Relaxed structures from a DFT study of Al on Ti's site at the prismatic ⟨a⟩ edge dislocation in Ti (P63/mmc)

They can include metastable forms and reference structures, such as a clean host or a free molecule. Learned potentials proposed many of the starting structures, and made any amorphous part.

The defect in the dipole's cell (AlTi647), relaxed in PBEsol with the first 422 atoms held:
648
Lattice="39.0903 0 0 1.3669 30.2865 0 0 0 9.1859" pbc="T T T"
Ti 2.349 1.72 0.001
Ti 17.387 1.731 0.001
Ti 5.351 1.794 0.001
Ti 8.366 1.8 0.001
Ti 11.387 1.804 0.001
Ti 14.396 1.802 0.001
Ti 0.764 4.079 0.001
Ti 18.945 4.115 0.001
Ti 3.854 4.269 0.001
Ti 6.862 4.295 0.001
Ti 9.87 4.295 0.001
Ti 12.877 4.305 0.001
Ti 15.878 4.289 0.001
Ti 35.302 6.436 0.001
Ti 23.477 6.478 0.001
Ti 38.282 6.525 0.001
Ti 2.228 6.642 0.002
Ti 20.506 6.574 0.001
Ti 17.483 6.685 0.001
Ti 5.391 6.898 0.001
Ti 8.375 6.884 0.002
Ti 11.351 6.891 0.001
Ti 14.333 6.92 0.001
Ti 27.943 8.894 0.002
Ti 30.827 8.877 0.002
Ti 33.71 8.913 0.002
Ti 25.071 8.961 0.001
Ti 36.578 9 0.001
Ti 22.211 9.059 0.001
Ti 39.423 9.109 0.001
Ti 19.377 9.171 0.001
Ti 3.113 9.296 0.001
Ti 16.602 9.344 0.001
Ti 5.839 9.607 0.001
Ti 8.523 9.632 0
Ti 11.192 9.638 0.001
Ti 13.875 9.627 0
Ti 29.385 11.42 0.002
Ti 32.224 11.43 0.001
Ti 26.554 11.479 0.002
Ti 35.054 11.508 0.001
Ti 23.729 11.575 0.001
Ti 37.869 11.627 0.001
Ti 20.923 11.703 0.001
Ti 1.561 11.802 0.001
Ti 18.141 11.864 0.001
Ti 4.327 12.024 0.001
Ti 15.372 12.058 0
Ti 7.117 12.158 0
Ti 9.85 12.176 0
Ti 12.583 12.172 0
Ti 27.993 14.013 0.002
Ti 30.789 13.971 0.002
Ti 33.586 14.032 0.001
Ti 25.189 14.102 0.001
Ti 36.386 14.142 0.001
Ti 22.401 14.231 0.001
Ti 39.161 14.312 0.001
Ti 19.621 14.385 0.001
Ti 2.85 14.49 0
Ti 16.836 14.532 0
Ti 5.649 14.619 0
Ti 14.035 14.642 0
Ti 8.451 14.713 0
Ti 11.234 14.721 0
Ti 23.858 16.759 0.001
Ti 37.693 16.821 0.001
Ti 21.082 16.904 0.001
Ti 1.383 16.986 0.001
Ti 18.288 17.035 0.001
Ti 4.19 17.102 0
Ti 15.478 17.134 0
Ti 7.008 17.199 0
Ti 12.66 17.216 0
Ti 9.834 17.254 0
Ti 19.756 19.527 0.001
Ti 2.712 19.585 0
Ti 16.933 19.626 0.001
Ti 5.546 19.679 0
Ti 8.393 19.742 0
Ti 14.098 19.705 0
Ti 11.25 19.751 0
Ti 4.048 22.139 0
Ti 18.423 22.095 0.001
Ti 6.919 22.209 0
Ti 9.806 22.24 0
Ti 12.693 22.23 0
Ti 15.567 22.177 0
Ti 17.145 24.63 0.001
Ti 5.343 24.656 0.001
Ti 8.299 24.703 0.001
Ti 11.252 24.716 0.001
Ti 14.201 24.69 0
Ti 3.774 27.076 0.001
Ti 6.763 27.138 0.001
Ti 15.732 27.129 0.001
Ti 18.709 27.059 0.001
Ti 9.754 27.17 0.001
Ti 12.748 27.167 0.001
Ti 5.241 29.573 0.001
Ti 8.236 29.614 0.001
Ti 11.249 29.623 0.001
Ti 14.257 29.614 0.001
Ti 17.243 29.571 0.001
Ti 3.864 1.004 2.298
Ti 6.856 1.041 2.298
Ti 9.875 1.048 2.298
Ti 12.889 1.037 2.298
Ti 15.872 0.995 2.297
Ti 2.346 3.454 2.298
Ti 5.339 3.489 2.298
Ti 8.357 3.471 2.298
Ti 11.383 3.473 2.298
Ti 14.395 3.491 2.297
Ti 17.376 3.454 2.297
Ti 22 5.694 2.297
Ti 36.776 5.669 2.298
Ti 0.678 5.772 2.298
Ti 19.022 5.796 2.297
Ti 3.771 5.925 2.298
Ti 6.843 5.861 2.298
Ti 9.865 5.852 2.298
Ti 12.887 5.869 2.298
Ti 15.95 5.94 2.297
Ti 29.377 8.042 2.298
Ti 23.627 8.146 2.298
Ti 26.494 8.072 2.298
Ti 32.266 8.056 2.298
Ti 35.148 8.111 2.298
Ti 20.787 8.239 2.297
Ti 38.002 8.199 2.298
Ti 1.756 8.311 2.298
Ti 7.156 8.42 2.299
Ti 9.861 8.409 2.297
Ti 12.566 8.43 2.298
Ti 17.958 8.35 2.297
Ti 4.507 8.522 2.297
Ti 15.214 8.545 2.297
Ti 27.948 10.547 2.298
Ti 30.805 10.533 2.298
Ti 25.107 10.613 2.298
Ti 33.66 10.571 2.298
Ti 22.278 10.708 2.297
Ti 36.501 10.655 2.298
Ti 19.467 10.822 2.297
Ti 39.325 10.765 2.298
Ti 3.027 10.933 2.298
Ti 8.491 11.031 2.296
Ti 11.216 11.036 2.297
Ti 16.682 10.976 2.297
Ti 5.783 11.106 2.297
Ti 13.925 11.126 2.296
Ti 29.373 13.038 2.298
Ti 26.55 13.103 2.298
Ti 32.21 13.051 2.298
Ti 35.032 13.135 2.298
Ti 23.738 13.198 2.298
Ti 37.844 13.247 2.298
Ti 20.94 13.322 2.297
Ti 1.539 13.408 2.297
Ti 18.159 13.468 2.297
Ti 4.312 13.583 2.297
Ti 15.382 13.616 2.296
Ti 7.101 13.678 2.296
Ti 9.845 13.676 2.296
Ti 12.59 13.691 2.296
Ti 27.98 15.594 2.298
Ti 33.584 15.617 2.298
Ti 25.184 15.696 2.298
Ti 36.382 15.738 2.298
Ti 22.398 15.835 2.297
Ti 39.16 15.911 2.297
Ti 19.62 15.993 2.297
Ti 2.842 16.089 2.297
Ti 16.836 16.133 2.297
Ti 5.642 16.208 2.297
Ti 14.029 16.231 2.296
Ti 8.444 16.283 2.297
Ti 11.225 16.29 2.296
Ti 21.103 18.517 2.297
Ti 1.352 18.601 2.297
Ti 4.16 18.729 2.297
Ti 18.306 18.656 2.297
Ti 6.988 18.82 2.297
Ti 12.653 18.835 2.297
Ti 15.484 18.76 2.297
Ti 9.82 18.866 2.297
Ti 2.621 21.239 2.297
Ti 19.839 21.173 2.297
Ti 5.482 21.335 2.297
Ti 16.987 21.277 2.297
Ti 8.358 21.395 2.297
Ti 11.242 21.402 2.297
Ti 14.12 21.357 2.297
Ti 3.851 23.811 2.297
Ti 15.668 23.847 2.297
Ti 18.626 23.76 2.297
Ti 6.816 23.886 2.297
Ti 9.772 23.919 2.297
Ti 12.721 23.905 2.297
Ti 5.279 26.346 2.297
Ti 17.201 26.312 2.297
Ti 8.265 26.399 2.297
Ti 11.247 26.414 2.297
Ti 14.226 26.38 2.297
Ti 3.764 28.789 2.297
Ti 6.75 28.849 2.297
Ti 15.731 28.833 2.297
Ti 18.706 28.764 2.297
Ti 9.744 28.885 2.297
Ti 12.745 28.879 2.297
Ti 2.349 1.72 4.594
Ti 17.387 1.73 4.594
Ti 5.351 1.794 4.594
Ti 8.366 1.8 4.594
Ti 11.387 1.803 4.594
Ti 14.396 1.802 4.594
Ti 0.764 4.079 4.594
Ti 18.945 4.115 4.594
Ti 3.854 4.269 4.594
Ti 6.862 4.295 4.594
Ti 9.87 4.295 4.594
Ti 12.877 4.305 4.594
Ti 15.878 4.289 4.594
Ti 35.302 6.436 4.594
Ti 23.477 6.478 4.594
Ti 38.282 6.525 4.594
Ti 2.228 6.642 4.595
Ti 20.506 6.574 4.594
Ti 17.483 6.685 4.594
Ti 5.39 6.898 4.594
Ti 8.375 6.884 4.595
Ti 11.351 6.89 4.594
Ti 14.332 6.92 4.594
Ti 27.943 8.894 4.594
Ti 30.827 8.877 4.595
Ti 33.71 8.913 4.595
Ti 25.071 8.961 4.594
Ti 36.578 9 4.594
Ti 22.211 9.059 4.594
Ti 39.423 9.109 4.594
Ti 19.377 9.171 4.594
Ti 3.113 9.296 4.594
Ti 16.602 9.344 4.594
Ti 5.839 9.607 4.594
Ti 8.523 9.632 4.593
Ti 11.192 9.638 4.594
Ti 13.875 9.628 4.593
Ti 29.385 11.419 4.595
Ti 32.224 11.43 4.594
Ti 26.554 11.479 4.594
Ti 35.054 11.508 4.594
Ti 23.729 11.575 4.594
Ti 37.869 11.626 4.594
Ti 20.923 11.703 4.594
Ti 1.561 11.802 4.594
Ti 18.142 11.864 4.594
Ti 4.327 12.024 4.593
Ti 15.372 12.058 4.593
Ti 7.117 12.158 4.593
Ti 9.85 12.176 4.593
Ti 12.583 12.172 4.593
Ti 27.993 14.013 4.594
Ti 30.789 13.971 4.595
Ti 33.586 14.032 4.594
Ti 25.189 14.102 4.594
Ti 36.386 14.142 4.594
Ti 22.401 14.23 4.594
Ti 39.161 14.313 4.594
Ti 19.621 14.385 4.594
Ti 2.85 14.49 4.593
Ti 16.836 14.532 4.593
Ti 5.649 14.619 4.593
Ti 14.035 14.642 4.593
Ti 8.451 14.714 4.593
Ti 11.234 14.721 4.593
Ti 23.858 16.759 4.594
Ti 37.693 16.821 4.594
Ti 21.082 16.904 4.594
Ti 1.383 16.986 4.594
Ti 18.288 17.035 4.594
Ti 4.19 17.102 4.593
Ti 15.478 17.134 4.593
Ti 7.008 17.199 4.593
Ti 12.66 17.216 4.593
Ti 9.834 17.254 4.593
Ti 19.756 19.527 4.594
Ti 2.712 19.585 4.593
Ti 16.933 19.626 4.593
Ti 5.546 19.679 4.593
Ti 8.393 19.742 4.593
Ti 14.098 19.705 4.593
Ti 11.25 19.751 4.593
Ti 4.048 22.139 4.593
Ti 18.423 22.095 4.593
Ti 6.919 22.209 4.593
Ti 9.806 22.24 4.593
Ti 12.693 22.23 4.593
Ti 15.567 22.177 4.593
Ti 17.145 24.63 4.593
Ti 5.343 24.656 4.594
Ti 8.299 24.703 4.593
Ti 11.252 24.716 4.593
Ti 14.201 24.69 4.593
Ti 3.774 27.076 4.594
Ti 6.763 27.138 4.594
Ti 15.732 27.129 4.594
Ti 18.709 27.059 4.594
Ti 9.754 27.17 4.594
Ti 12.748 27.167 4.594
Ti 5.241 29.573 4.594
Ti 8.236 29.614 4.594
Ti 11.249 29.623 4.594
Ti 14.257 29.615 4.594
Ti 17.243 29.571 4.594
Ti 3.864 1.004 6.89
Ti 6.856 1.041 6.891
Ti 9.875 1.048 6.891
Ti 12.889 1.037 6.89
Ti 15.872 0.995 6.89
Ti 2.346 3.454 6.891
Ti 5.339 3.489 6.891
Ti 8.357 3.471 6.891
Ti 11.383 3.473 6.891
Ti 14.395 3.491 6.89
Ti 17.376 3.454 6.89
Ti 22 5.694 6.89
Ti 36.776 5.669 6.891
Ti 0.678 5.773 6.891
Ti 19.022 5.796 6.89
Ti 3.771 5.925 6.891
Ti 6.843 5.861 6.89
Ti 9.865 5.852 6.891
Ti 12.887 5.869 6.891
Ti 15.95 5.94 6.89
Ti 29.377 8.042 6.891
Ti 23.627 8.146 6.891
Ti 26.494 8.072 6.891
Ti 32.266 8.056 6.891
Ti 35.148 8.111 6.891
Ti 20.787 8.239 6.89
Ti 38.002 8.199 6.891
Ti 1.756 8.311 6.891
Ti 7.156 8.42 6.893
Ti 9.861 8.409 6.89
Ti 12.566 8.43 6.89
Ti 17.958 8.35 6.89
Ti 4.507 8.522 6.89
Ti 15.214 8.545 6.89
Ti 27.948 10.547 6.891
Ti 30.805 10.533 6.891
Ti 25.107 10.613 6.891
Ti 33.66 10.571 6.891
Ti 22.278 10.708 6.89
Ti 36.501 10.655 6.891
Ti 19.467 10.822 6.89
Ti 39.325 10.765 6.891
Ti 3.027 10.933 6.891
Ti 8.491 11.031 6.889
Ti 11.216 11.037 6.89
Ti 16.682 10.977 6.89
Ti 5.783 11.106 6.89
Ti 13.925 11.126 6.889
Ti 29.373 13.038 6.891
Ti 26.55 13.103 6.891
Ti 32.21 13.051 6.891
Ti 35.033 13.135 6.891
Ti 23.738 13.198 6.891
Ti 37.844 13.247 6.891
Ti 20.94 13.322 6.89
Ti 1.539 13.408 6.89
Ti 18.159 13.468 6.89
Ti 4.312 13.583 6.89
Ti 15.382 13.616 6.889
Ti 7.101 13.678 6.889
Ti 9.845 13.676 6.89
Ti 12.59 13.691 6.889
Ti 27.98 15.594 6.891
Ti 33.584 15.617 6.891
Ti 25.184 15.696 6.891
Ti 36.382 15.738 6.891
Ti 22.398 15.835 6.89
Ti 39.16 15.911 6.89
Ti 19.62 15.993 6.89
Ti 2.842 16.089 6.89
Ti 16.835 16.133 6.89
Ti 5.642 16.209 6.89
Ti 14.029 16.231 6.89
Ti 8.444 16.283 6.89
Ti 11.226 16.29 6.89
Ti 21.103 18.517 6.89
Ti 1.352 18.601 6.89
Ti 4.16 18.729 6.89
Ti 18.306 18.656 6.89
Ti 6.988 18.82 6.89
Ti 12.653 18.835 6.89
Ti 15.484 18.76 6.89
Ti 9.82 18.866 6.89
Ti 2.621 21.239 6.89
Ti 19.839 21.173 6.89
Ti 5.482 21.335 6.89
Ti 16.987 21.277 6.89
Ti 8.358 21.395 6.89
Ti 11.242 21.402 6.89
Ti 14.12 21.357 6.89
Ti 3.851 23.811 6.89
Ti 15.668 23.847 6.89
Ti 18.626 23.76 6.89
Ti 6.816 23.886 6.89
Ti 9.772 23.919 6.89
Ti 12.721 23.905 6.89
Ti 5.279 26.346 6.89
Ti 17.201 26.312 6.89
Ti 8.265 26.399 6.89
Ti 11.247 26.414 6.89
Ti 14.226 26.38 6.89
Ti 3.764 28.789 6.89
Ti 6.75 28.849 6.89
Ti 15.731 28.832 6.89
Ti 18.706 28.764 6.89
Ti 9.744 28.885 6.89
Ti 12.745 28.879 6.89
Ti 26.394 1.413 0.001
Ti 29.388 1.374 0.001
Ti 32.384 1.404 0.001
Ti 23.408 1.48 0.001
Ti 35.378 1.463 0.001
Ti 20.425 1.572 0.001
Ti 38.376 1.55 0.001
Ti 24.917 3.927 0.001
Ti 27.894 3.87 0.001
Ti 30.875 3.862 0.001
Ti 33.858 3.905 0.001
Ti 21.937 4.014 0.001
Ti 36.85 3.981 0.001
Ti 26.433 6.397 0.001
Ti 29.383 6.36 0.002
Ti 32.336 6.374 0.001
Ti 26.633 16.628 0.002
Ti 29.409 16.571 0.002
Ti 32.145 16.575 0.002
Ti 34.924 16.656 0.001
Ti 28.064 19.158 0.001
Ti 30.768 19.23 0.002
Ti 33.469 19.16 0.001
Ti 25.327 19.259 0.001
Ti 36.209 19.305 0.001
Ti 22.557 19.406 0.001
Ti 38.986 19.47 0.001
Ti 26.77 21.75 0
Ti 34.744 21.755 0.002
Ti 24.057 21.884 0.001
Ti 29.416 21.858 -0.001
Ti 32.103 21.863 0
Ti 37.469 21.932 0.001
Ti 1.205 22.045 0.001
Ti 21.252 21.999 0.001
Ti 26.227 24.358 0.001
Ti 29.287 24.427 0.001
Ti 32.253 24.43 0.001
Ti 35.32 24.36 0.001
Ti 20.099 24.55 0.001
Ti 23.092 24.452 0.001
Ti 38.472 24.482 0.001
Ti 2.379 24.581 0.001
Ti 24.738 26.794 0.001
Ti 27.784 26.806 0.001
Al 30.762 26.828 0.001
Ti 33.743 26.807 0.001
Ti 36.797 26.794 0.001
Ti 21.709 26.944 0.001
Ti 39.853 26.964 0.001
Ti 29.237 29.209 0.001
Ti 32.28 29.207 0.001
Ti 35.278 29.246 0.001
Ti 23.262 29.326 0.001
Ti 26.244 29.251 0.001
Ti 38.271 29.317 0.001
Ti 2.237 29.478 0.001
Ti 20.234 29.474 0.001
Ti 24.868 0.69 2.297
Ti 27.878 0.651 2.297
Ti 30.891 0.651 2.298
Ti 33.906 0.691 2.297
Ti 21.881 0.768 2.299
Ti 36.904 0.77 2.299
Ti 0.867 0.934 2.297
Ti 18.854 0.92 2.297
Ti 26.388 3.126 2.299
Ti 29.38 3.101 2.295
Ti 32.374 3.121 2.299
Ti 23.401 3.189 2.296
Ti 35.371 3.18 2.297
Ti 20.412 3.293 2.297
Ti 38.374 3.282 2.297
Ti 24.95 5.618 2.297
Ti 27.901 5.57 2.297
Ti 30.855 5.565 2.297
Ti 33.813 5.603 2.297
Ti 30.781 15.544 2.299
Ti 29.405 18.085 2.297
Ti 32.137 18.091 2.297
Ti 26.639 18.168 2.298
Ti 34.91 18.202 2.297
Ti 23.874 18.344 2.297
Ti 37.67 18.413 2.297
Ti 28.105 20.625 2.297
Ti 30.762 20.618 2.299
Ti 33.421 20.637 2.296
Ti 25.401 20.854 2.296
Ti 36.125 20.918 2.296
Ti 22.652 21.05 2.297
Ti 38.881 21.12 2.298
Ti 27.798 23.359 2.288
Ti 30.768 23.35 2.309
Ti 33.737 23.368 2.289
Ti 24.668 23.553 2.292
Ti 36.894 23.608 2.291
Ti 21.616 23.662 2.297
Ti 39.948 23.716 2.297
Ti 26.267 25.985 2.291
Ti 29.287 25.992 2.283
Ti 32.235 25.997 2.282
Ti 35.26 25.998 2.29
Ti 23.185 26.118 2.299
Ti 20.181 26.226 2.297
Ti 38.368 26.162 2.299
Ti 2.289 26.267 2.297
Ti 24.724 28.52 2.299
Ti 27.714 28.487 2.314
Ti 30.755 28.469 2.304
Ti 33.801 28.491 2.314
Ti 36.797 28.532 2.298
Ti 21.695 28.666 2.296
Ti 39.852 28.696 2.296
Ti 26.391 1.409 4.594
Ti 29.387 1.387 4.594
Ti 32.387 1.4 4.594
Ti 23.407 1.486 4.594
Ti 35.379 1.469 4.594
Ti 20.421 1.574 4.594
Ti 38.379 1.551 4.594
Ti 24.915 3.93 4.594
Ti 27.896 3.873 4.594
Ti 30.873 3.865 4.594
Ti 33.861 3.907 4.594
Ti 21.936 4.014 4.594
Ti 36.85 3.981 4.594
Ti 26.433 6.397 4.594
Ti 29.382 6.362 4.594
Ti 32.337 6.374 4.594
Ti 26.633 16.629 4.595
Ti 29.407 16.571 4.595
Ti 32.147 16.575 4.595
Ti 34.925 16.657 4.594
Ti 28.066 19.161 4.594
Ti 30.768 19.213 4.595
Ti 33.468 19.163 4.594
Ti 25.328 19.263 4.594
Ti 36.209 19.308 4.594
Ti 22.558 19.407 4.594
Ti 38.986 19.47 4.594
Ti 26.772 21.749 4.592
Ti 34.743 21.752 4.595
Ti 24.06 21.887 4.594
Ti 29.414 21.859 4.593
Ti 32.108 21.862 4.593
Ti 37.467 21.936 4.594
Ti 1.205 22.045 4.594
Ti 21.252 21.999 4.594
Ti 23.093 24.448 4.594
Ti 26.21 24.353 4.594
Ti 29.252 24.423 4.594
Ti 32.282 24.426 4.594
Ti 35.337 24.354 4.594
Ti 20.1 24.55 4.594
Ti 38.469 24.478 4.594
Ti 2.378 24.582 4.593
Ti 24.756 26.792 4.594
Ti 27.747 26.781 4.594
Ti 30.762 26.806 4.594
Ti 33.781 26.779 4.594
Ti 36.778 26.791 4.594
Ti 21.71 26.945 4.594
Ti 39.852 26.965 4.594
Ti 29.257 29.228 4.594
Ti 32.26 29.225 4.594
Ti 23.259 29.321 4.594
Ti 26.231 29.266 4.594
Ti 35.291 29.261 4.594
Ti 38.274 29.313 4.594
Ti 2.236 29.478 4.594
Ti 20.235 29.473 4.594
Ti 24.868 0.69 6.891
Ti 27.878 0.651 6.891
Ti 30.891 0.651 6.891
Ti 33.906 0.691 6.891
Ti 21.881 0.768 6.889
Ti 36.904 0.77 6.889
Ti 0.867 0.934 6.891
Ti 18.854 0.92 6.891
Ti 26.388 3.126 6.889
Ti 29.38 3.101 6.894
Ti 32.374 3.122 6.889
Ti 23.401 3.189 6.891
Ti 35.371 3.18 6.892
Ti 20.412 3.293 6.891
Ti 38.374 3.282 6.891
Ti 24.95 5.618 6.891
Ti 27.901 5.57 6.891
Ti 30.854 5.565 6.891
Ti 33.813 5.603 6.891
Ti 30.781 15.544 6.891
Ti 29.405 18.085 6.891
Ti 32.137 18.092 6.891
Ti 26.639 18.168 6.891
Ti 34.91 18.202 6.89
Ti 23.874 18.345 6.89
Ti 37.67 18.413 6.89
Ti 28.105 20.625 6.891
Ti 30.762 20.618 6.89
Ti 33.421 20.637 6.891
Ti 25.401 20.854 6.891
Ti 36.126 20.918 6.892
Ti 22.652 21.05 6.89
Ti 38.881 21.12 6.89
Ti 27.798 23.359 6.901
Ti 30.768 23.351 6.878
Ti 33.737 23.369 6.899
Ti 24.667 23.553 6.896
Ti 36.894 23.607 6.896
Ti 21.617 23.662 6.891
Ti 39.949 23.716 6.89
Ti 26.266 25.985 6.897
Ti 29.287 25.992 6.905
Ti 32.235 25.996 6.905
Ti 35.26 25.998 6.898
Ti 23.185 26.118 6.889
Ti 20.181 26.226 6.89
Ti 38.368 26.162 6.888
Ti 2.289 26.267 6.89
Ti 24.724 28.52 6.889
Ti 27.714 28.487 6.874
Ti 30.755 28.469 6.884
Ti 33.801 28.491 6.874
Ti 36.797 28.531 6.89
Ti 21.695 28.666 6.892
Ti 39.852 28.696 6.891
